Relaxed surfaces of NaMg6O12Sn2K3 (C2/m)

Miller indices refer to the conventional cell with roughly a = 5.4 Å, b = 9.3 Å, c = 11.2 Å, beta = 99.2°. A slab's termination, or an adsorbate's site, needn't be the most stable one. Unless it was free, the lattice is the bulk crystal's, which may come from another functional.

A (001) slab (6 K, 12 Mg, 2 Na, 24 O and 4 Sn atoms), relaxed in r2SCAN+rVV10:
48
Lattice="5.4104 0 0 0 9.2503 0 0 0 26.5567" pbc="T T F"
K 2.837 1.471 8.039
K 0.611 4.42 8.044
K 0.916 7.743 8.022
O 4.498 1.525 9.745
O 1.805 3.06 9.712
O 1.755 6.105 9.657
O 4.522 7.736 9.681
O 4.482 4.606 9.845
O 1.781 9.249 9.808
Sn 5.38 0.003 10.746
Sn 2.686 4.61 10.719
Mg 2.733 7.673 10.665
Mg 5.388 3.041 10.753
Mg 5.374 6.176 10.751
Mg 2.68 1.524 10.867
O 3.719 0.001 12.026
O 0.779 1.591 12.026
O 3.469 3.019 12.033
O 1.032 4.619 12.005
O 3.457 6.238 11.984
O 0.744 7.643 12.009
Mg 4.479 1.562 13.285
Mg 1.764 3.064 13.272
Na 4.477 4.65 13.26
Mg 1.775 6.196 13.265
Mg 4.468 7.679 13.292
Na 1.766 9.225 13.297
O 2.774 1.606 14.524
O 0.053 3.034 14.531
O 2.524 4.624 14.531
O 0.088 6.232 14.547
O 5.211 0.006 14.552
O 2.786 7.638 14.573
Mg 3.563 3.101 15.69
Sn 3.557 0.015 15.838
Mg 0.855 1.584 15.804
Sn 0.863 4.622 15.811
Mg 0.869 7.7 15.805
Mg 3.51 6.203 15.892
O 1.761 0.019 16.711
O 4.462 4.626 16.748
O 4.438 1.565 16.844
O 1.745 3.1 16.811
O 1.721 6.14 16.876
O 4.488 7.77 16.9
K 0.221 0.205 18.513
K 3.406 3.154 18.518
K 5.327 6.132 18.535

A (13-3) slab (15 K, 30 Mg, 5 Na, 60 O and 10 Sn atoms), relaxed in r2SCAN+rVV10:
120
Lattice="9.3411 0 0 -3.2241 13.1227 0 0 0 25.2299" pbc="T T F"
K 4.64 4.964 7.614
K 1.54 5.09 7.571
K 7.777 5.054 7.624
O 3.155 7.286 7.737
O 6.175 7.384 7.711
O 0.004 7.18 7.785
Na 1.487 11.615 7.91
O 0.092 0.048 8.14
Mg -1.481 8.448 8.088
Mg 1.498 8.446 8.065
Sn 4.642 8.612 8.098
O 3.213 10.099 8.086
O 3.081 2.83 8.224
O -0.232 10.123 8.179
O 6.035 10.275 8.204
O 2.977 0.068 8.281
O 6.359 0.084 8.309
Mg 4.716 1.481 8.344
O 0.003 2.826 8.338
Mg -1.696 11.583 8.286
Mg 4.53 11.694 8.326
Sn 1.543 1.523 8.385
Mg 7.747 1.534 8.391
O 6.204 2.909 8.359
O -1.616 8.679 10.129
O 1.494 8.725 10.082
O 4.615 8.657 10.123
K 3.055 6.486 10.24
K -0.056 6.49 10.258
K 6.188 6.528 10.279
Sn -0.064 10.023 10.282
Mg 3.04 10.014 10.313
Mg 6.156 10.001 10.327
O 4.693 1.49 10.365
Mg -0.056 3.145 10.436
Mg 3.084 3.092 10.434
Sn 6.19 3.091 10.428
O -1.544 11.547 10.351
O 1.397 11.628 10.442
O 4.452 11.578 10.408
Mg 2.957 13.065 10.393
O 1.683 1.523 10.452
O 7.658 1.587 10.493
Mg -0.079 13.084 10.472
Na 6.111 13.099 10.466
O 1.525 4.409 10.598
O 4.634 4.369 10.602
O 7.712 4.432 10.553
O -0.088 10.127 12.34
O 3.034 10.158 12.396
O 6.111 10.218 12.357
O 0.021 2.945 12.524
O 3.105 13.014 12.537
Mg 1.513 1.439 12.611
Na 4.64 1.462 12.615
Mg 7.767 1.484 12.619
O 6.302 3.022 12.613
K -1.642 8.023 12.615
K 1.493 8.033 12.622
K 4.564 8.013 12.607
Mg -1.642 11.463 12.569
Mg 1.453 11.462 12.558
Sn 4.556 11.506 12.57
O -0.245 13.025 12.617
O 2.951 3.032 12.692
Sn 1.501 4.541 12.66
Mg 4.604 4.585 12.672
Mg 7.699 4.584 12.661
O 6.036 13.101 12.706
O 3.023 5.888 12.834
O -0.054 5.828 12.873
O 6.145 5.919 12.89
O 4.532 11.638 14.632
O 1.422 11.677 14.628
O 1.623 1.336 14.737
O -1.655 11.614 14.677
O 7.598 1.401 14.778
Na -0.054 2.948 14.764
Mg 3.1 2.981 14.837
Mg 6.136 2.962 14.758
O 4.66 4.419 14.788
O 1.605 4.468 14.822
Mg 6.113 12.901 14.794
Sn -0.133 12.955 14.802
Mg 2.973 12.954 14.796
O 4.588 1.434 14.865
O 7.601 4.499 14.879
Mg -0.1 6.046 14.903
Mg 3.017 6.032 14.917
Sn 6.121 6.023 14.948
K -0.131 9.518 14.951
K 3.002 9.561 14.99
K 6.113 9.556 14.972
O 4.563 7.322 15.148
O -1.668 7.367 15.101
O 1.442 7.389 15.107
Mg 1.533 1.39 16.839
Sn 7.738 1.401 16.845
O 3.077 0.015 16.87
O 9.278 0.098 16.892
Mg 4.565 1.442 16.886
O 2.921 2.84 16.921
O 6.304 2.856 16.949
Mg 1.527 4.353 16.904
Mg 7.752 4.463 16.943
O 6.2 0.094 17.006
O 0.022 5.771 17.026
O -0.152 2.876 17.09
O 2.844 5.948 17.144
O 6.289 5.923 17.051
Sn 1.415 7.435 17.132
Mg -1.804 7.598 17.142
Mg 4.559 7.601 17.165
Na 4.57 4.431 17.32
O 6.053 8.866 17.445
O -0.118 8.663 17.519
O 2.902 8.761 17.493
K -1.72 10.992 17.606
K 1.417 11.082 17.616
K 4.516 10.956 17.659

A (101) slab (15 K, 30 Mg, 5 Na, 60 O and 10 Sn atoms), relaxed in r2SCAN+rVV10:
120
Lattice="9.2503 0 0 0 13.1328 0 0 0 25.3332" pbc="T T F"
K 4.625 7.981 7.543
K 1.537 8.042 7.647
K 7.713 8.042 7.647
O 0 10.208 7.83
O 3.145 10.239 7.772
O 6.105 10.239 7.772
Na 4.625 1.45 7.967
O 0 2.963 8.141
Mg 1.518 11.451 8.114
Mg 7.732 11.451 8.114
Sn 4.625 11.568 8.108
O 3.024 13.015 8.112
O 6.226 13.015 8.112
O 3.106 5.793 8.248
O 6.145 5.793 8.248
O 0 0.074 8.258
Mg 1.528 1.479 8.286
Mg 7.722 1.479 8.286
O 3.041 3.058 8.33
O 6.209 3.058 8.33
Mg 1.488 4.446 8.389
Mg 7.762 4.446 8.389
Sn 4.625 4.464 8.364
O 0 5.818 8.426
O 4.625 11.671 10.131
O 1.526 11.658 10.177
O 7.724 11.658 10.177
O 1.61 1.366 10.344
O 7.641 1.366 10.344
K 0 9.498 10.321
K 3.057 9.458 10.276
K 6.193 9.458 10.276
Sn 0 12.993 10.348
Mg 3.085 12.99 10.35
Mg 6.166 12.99 10.35
O 4.625 4.43 10.385
Mg 3.068 6.057 10.448
Mg 6.182 6.057 10.448
O 4.625 1.506 10.529
Na 0 2.938 10.505
Mg 3.056 2.907 10.479
Mg 6.195 2.907 10.479
O 1.615 4.545 10.523
O 7.636 4.545 10.523
Sn 0 6.061 10.455
O 1.534 7.379 10.587
O 7.716 7.379 10.587
O 4.625 7.318 10.675
O 3.104 0.011 12.45
O 6.146 0.011 12.45
O 0 0.058 12.371
O 0 5.896 12.539
Mg 1.554 1.333 12.64
Mg 7.696 1.333 12.64
Sn 4.625 1.352 12.621
O 3.014 2.841 12.575
O 6.236 2.841 12.575
Mg 1.578 4.437 12.667
Na 4.625 4.437 12.667
Mg 7.673 4.437 12.667
Mg 1.554 7.54 12.693
Sn 4.625 7.522 12.712
Mg 7.696 7.54 12.693
K 1.582 11.003 12.667
K 4.625 11.003 12.667
K 7.669 11.003 12.667
O 0 2.978 12.794
O 3.014 6.033 12.759
O 6.236 6.033 12.759
O 3.104 8.863 12.884
O 6.146 8.863 12.884
O 0 8.816 12.962
O 1.534 1.495 14.747
O 7.716 1.495 14.747
O 4.625 1.556 14.659
O 1.615 4.328 14.81
O 7.636 4.328 14.81
Na 0 5.935 14.828
O 4.625 7.367 14.804
Sn 0 2.812 14.879
Mg 3.068 2.816 14.885
Mg 6.182 2.816 14.885
O 4.625 4.443 14.948
Mg 3.056 5.966 14.854
Mg 6.195 5.966 14.854
O 1.61 7.507 14.989
O 7.641 7.507 14.989
Sn 0 9.013 14.985
Mg 3.085 9.016 14.984
Mg 6.166 9.016 14.984
K 0 12.508 15.012
K 3.057 12.548 15.057
K 6.193 12.548 15.057
O 1.526 10.348 15.156
O 4.625 10.335 15.202
O 7.724 10.348 15.156
O 0 3.055 16.907
Mg 1.488 4.427 16.945
Mg 7.762 4.427 16.945
Sn 4.625 4.409 16.969
O 3.041 5.816 17.004
O 6.209 5.816 17.004
Mg 1.528 7.394 17.047
Mg 7.722 7.394 17.047
O 3.106 3.081 17.085
O 6.145 3.081 17.085
O 0 8.799 17.075
O 0 5.91 17.192
O 3.024 8.991 17.221
O 6.226 8.991 17.221
Sn 4.625 10.438 17.225
Mg 1.518 10.555 17.219
Mg 7.732 10.555 17.219
Na 4.625 7.423 17.366
O 0 11.798 17.504
O 3.145 11.767 17.561
O 6.105 11.767 17.561
K 1.537 0.831 17.687
K 7.713 0.831 17.687
K 4.625 0.893 17.79

A (001) slab (12 K, 24 Mg, 4 Na, 48 O and 8 Sn atoms), relaxed in r2SCAN+rVV10 with the first 54 atoms held:
96
Lattice="5.4104 0 0 0 9.2503 0 0 0 37.5534" pbc="T T F"
Na 1.769 0 13.278
Mg 4.474 1.577 13.278
Mg 1.769 3.048 13.278
Na 4.474 4.625 13.278
Mg 1.769 6.202 13.278
Mg 4.474 7.673 13.278
O 5.227 0 14.535
O 2.773 1.605 14.538
O 0.068 3.02 14.538
O 2.522 4.625 14.535
O 0.068 6.23 14.538
O 2.773 7.645 14.538
Sn 3.554 0 15.788
Mg 0.834 1.55 15.815
Mg 3.54 3.075 15.815
Sn 0.849 4.625 15.788
Mg 3.54 6.175 15.815
Mg 0.834 7.7 15.815
O 1.764 0 16.763
O 4.441 1.523 16.84
O 1.736 3.102 16.84
O 4.469 4.625 16.763
O 1.736 6.148 16.84
O 4.441 7.728 16.84
K 5.359 0 18.777
K 2.653 1.566 18.777
K 5.359 3.059 18.777
K 2.653 4.625 18.777
K 5.359 6.191 18.777
K 2.653 7.685 18.777
O 0.866 1.523 20.714
O 3.571 3.102 20.714
O 3.571 6.148 20.714
O 0.866 7.728 20.714
O 3.542 0 20.79
O 0.837 4.625 20.79
Mg 4.472 1.55 21.739
Mg 1.767 3.075 21.739
Mg 1.767 6.175 21.739
Mg 4.472 7.7 21.739
Sn 1.753 0 21.766
Sn 4.458 4.625 21.766
O 0.08 0 23.018
O 2.533 1.605 23.016
O 5.239 3.02 23.016
O 2.785 4.625 23.018
O 5.239 6.23 23.016
O 2.533 7.645 23.016
Na 3.538 0 24.275
Mg 0.833 1.577 24.275
Mg 3.538 3.048 24.275
Na 0.833 4.625 24.275
Mg 3.538 6.202 24.275
Mg 0.833 7.673 24.275
K 2.835 1.474 8.034
K 0.609 4.421 8.048
K 0.915 7.739 8.024
O 4.499 1.528 9.741
O 1.807 3.062 9.714
O 1.754 6.105 9.662
O 4.519 7.734 9.682
O 1.78 0 9.806
O 4.481 4.605 9.851
Sn 5.378 0.004 10.742
Sn 2.685 4.612 10.726
Mg 2.729 7.671 10.668
Mg 5.391 3.043 10.753
Mg 5.374 6.173 10.756
Mg 2.68 1.527 10.859
O 3.721 0.006 12.023
O 0.779 1.596 12.022
O 3.469 3.012 12.038
O 1.033 4.618 12.012
O 3.46 6.232 11.988
O 0.747 7.645 12.005
O 1.568 0.007 25.541
O 4.543 1.613 25.516
O 1.822 3.029 25.532
O 4.291 4.619 25.53
O 1.854 6.23 25.548
O 4.551 7.643 25.565
Mg 5.332 3.098 26.695
Sn 5.327 0.014 26.827
Mg 2.621 1.582 26.8
Sn 2.634 4.621 26.811
Mg 2.638 7.702 26.798
Mg 5.283 6.204 26.885
O 3.531 0.02 27.703
O 0.822 4.626 27.747
O 0.794 1.563 27.839
O 3.513 3.097 27.812
O 3.493 6.141 27.871
O 0.847 7.77 27.892
K 1.992 0.204 29.506
K 5.177 3.151 29.519
K 1.686 6.137 29.53

A (13-3) slab (24 K, 48 Mg, 8 Na, 96 O and 16 Sn atoms), relaxed in r2SCAN+rVV10 with the first 64 atoms held:
192
Lattice="9.3411 0 0 -3.2241 13.1227 0 0 0 31.9646" pbc="T T F"
O 2.944 3.042 12.739
O 6.308 3.007 12.68
Sn 1.491 4.544 12.75
Mg 4.596 4.575 12.747
Mg 7.702 4.567 12.735
O 3.015 5.908 12.916
O 6.148 5.926 12.944
O -0.064 5.845 12.96
O 4.549 11.582 14.531
O 1.42 11.663 14.515
O -1.659 11.6 14.558
O 1.636 1.343 14.735
Mg 2.996 12.941 14.74
Mg 6.101 12.934 14.728
Sn -0.134 12.964 14.725
O 7.613 1.378 14.795
Mg 6.15 2.907 14.834
O 4.658 4.409 14.832
K -0.127 9.474 14.842
O 4.563 1.439 14.888
Na -0.06 2.924 14.86
Mg 3.071 2.941 14.886
O 1.607 4.469 14.925
K 2.998 9.485 14.86
K 6.124 9.496 14.877
O 7.585 4.504 14.984
Mg -0.105 6.036 14.992
Mg 3.001 6.029 14.98
Sn 6.131 6.006 14.995
O 4.576 7.307 15.205
O -1.685 7.37 15.161
O 1.447 7.388 15.189
O 9.285 0.002 16.76
O -0.151 13.044 16.776
O 2.981 13.062 16.803
Mg 1.519 1.281 16.985
Mg 4.625 1.273 16.973
Sn 7.73 1.303 16.97
O 2.913 2.84 17.04
O 6.276 2.805 16.98
O -0.138 2.901 17.133
Mg 1.449 4.369 17.079
Na 4.58 4.386 17.105
Mg 7.711 4.402 17.131
O -0.043 5.87 17.077
K -1.702 10.947 17.105
K 4.513 10.936 17.087
K 1.423 10.958 17.122
O 6.248 5.931 17.17
O 2.884 5.966 17.229
Mg -1.7 7.491 17.225
Sn 1.43 7.468 17.24
Mg 4.536 7.498 17.237
O -0.125 8.769 17.45
O 2.955 8.832 17.406
O 6.088 8.85 17.434
O 1.504 1.401 19.048
O 7.713 1.383 19.021
O 4.584 1.464 19.005
Mg -0.076 2.735 19.218
Mg 6.159 2.742 19.23
Sn 3.029 2.765 19.215
O 1.576 4.267 19.225
O 7.553 4.302 19.285
K 1.545 5.104 7.531
K 4.645 4.977 7.606
K 7.779 5.055 7.635
O 3.16 7.28 7.727
O 6.178 7.384 7.694
O 0.009 7.174 7.774
Na 1.486 11.637 7.906
Mg 1.505 8.438 8.047
O 0.096 0.077 8.127
Mg -1.475 8.444 8.067
Sn 4.645 8.614 8.075
O -0.237 10.13 8.15
O 3.212 10.101 8.06
O 3.078 2.867 8.241
O 6.032 10.284 8.176
O 2.977 0.101 8.279
O 6.361 0.113 8.302
Mg -1.697 11.604 8.265
Mg 4.529 11.711 8.302
Mg 4.715 1.519 8.359
Sn 1.542 1.556 8.393
Mg 7.744 1.569 8.408
O 0.001 2.861 8.358
O 6.202 2.946 8.396
O 4.619 8.65 10.097
O -1.612 8.669 10.104
O 1.493 8.717 10.057
Sn -0.064 10.021 10.246
K -0.053 6.481 10.264
K 3.054 6.475 10.251
K 6.187 6.52 10.28
Mg 3.041 10.007 10.273
Mg 6.165 9.991 10.289
O -1.546 11.549 10.321
O 4.692 1.509 10.377
O 1.395 11.633 10.403
O 4.453 11.584 10.366
Mg 2.957 13.082 10.382
Na 6.111 13.118 10.443
O 1.673 1.554 10.457
O 7.662 1.61 10.507
Mg 3.075 3.117 10.479
Sn 6.19 3.106 10.475
Mg -0.053 3.164 10.478
Mg -0.08 13.101 10.459
O 7.71 4.446 10.612
O 1.521 4.432 10.675
O 4.634 4.38 10.666
O -0.085 10.114 12.295
O 3.039 10.138 12.332
O 6.115 10.197 12.306
Mg -1.643 11.463 12.509
Mg 1.464 11.453 12.498
Sn 4.563 11.496 12.502
O 3.11 13.008 12.5
Mg 1.503 1.454 12.615
Na 4.643 1.47 12.63
O 0.014 2.965 12.58
K -1.637 7.991 12.599
K 1.485 8.008 12.61
K 4.567 7.984 12.585
O -0.252 13.045 12.562
Mg 7.767 1.488 12.65
O 6.034 13.112 12.661
Na -0.123 5.839 19.334
Mg 6.094 5.822 19.314
Mg 3.017 5.855 19.35
O 4.603 7.32 19.304
O 4.506 4.344 19.385
O 1.548 7.387 19.403
K -0.189 12.424 19.355
K 2.933 12.441 19.366
K 6.07 12.448 19.38
O -1.814 7.424 19.464
Sn 6.074 8.936 19.463
Mg -0.168 8.979 19.466
Mg 2.939 8.969 19.455
O -1.744 10.294 19.632
O 4.522 10.235 19.659
O 1.381 10.318 19.67
O -0.114 2.929 21.299
O 2.999 2.878 21.29
O 6.151 2.864 21.353
Mg 4.573 4.145 21.487
Mg 1.445 4.192 21.486
Sn 7.671 4.204 21.49
O 6.199 5.699 21.458
O 2.847 5.755 21.507
Mg 1.376 7.331 21.505
Na 4.526 7.314 21.522
O -0.172 5.801 21.587
Mg -1.661 7.35 21.582
O -0.099 8.799 21.561
O 6.184 8.847 21.598
O 2.841 8.883 21.644
K 1.466 0.834 21.713
K 4.573 0.829 21.7
K 7.674 0.789 21.685
Mg -1.745 10.425 21.691
Sn 1.36 10.411 21.718
Mg 4.471 10.441 21.676
O -0.197 11.715 21.908
O 2.908 11.763 21.861
O 6.018 11.782 21.867
O 4.519 4.448 23.606
O 7.659 4.363 23.568
Mg 6.117 5.741 23.557
Mg -0.195 5.791 23.606
Sn 2.978 5.753 23.572
O 1.442 4.442 23.723
O 1.543 7.208 23.686
O 7.5 7.196 23.663
Mg 6.108 8.721 23.663
Mg 2.992 8.828 23.699
O 4.424 7.232 23.838
O 4.605 10.148 23.789
O 1.532 10.302 23.815
O -1.916 10.331 23.904
Sn 5.992 11.818 23.89
Mg -0.209 11.994 23.918
Mg 2.771 11.988 23.898
Na -0.19 8.795 24.058
O 1.36 0.029 24.238
O 4.511 0.135 24.191
K 6.082 2.254 24.33
O 4.459 13.048 24.27
K 2.975 2.206 24.434
K -0.125 2.332 24.359
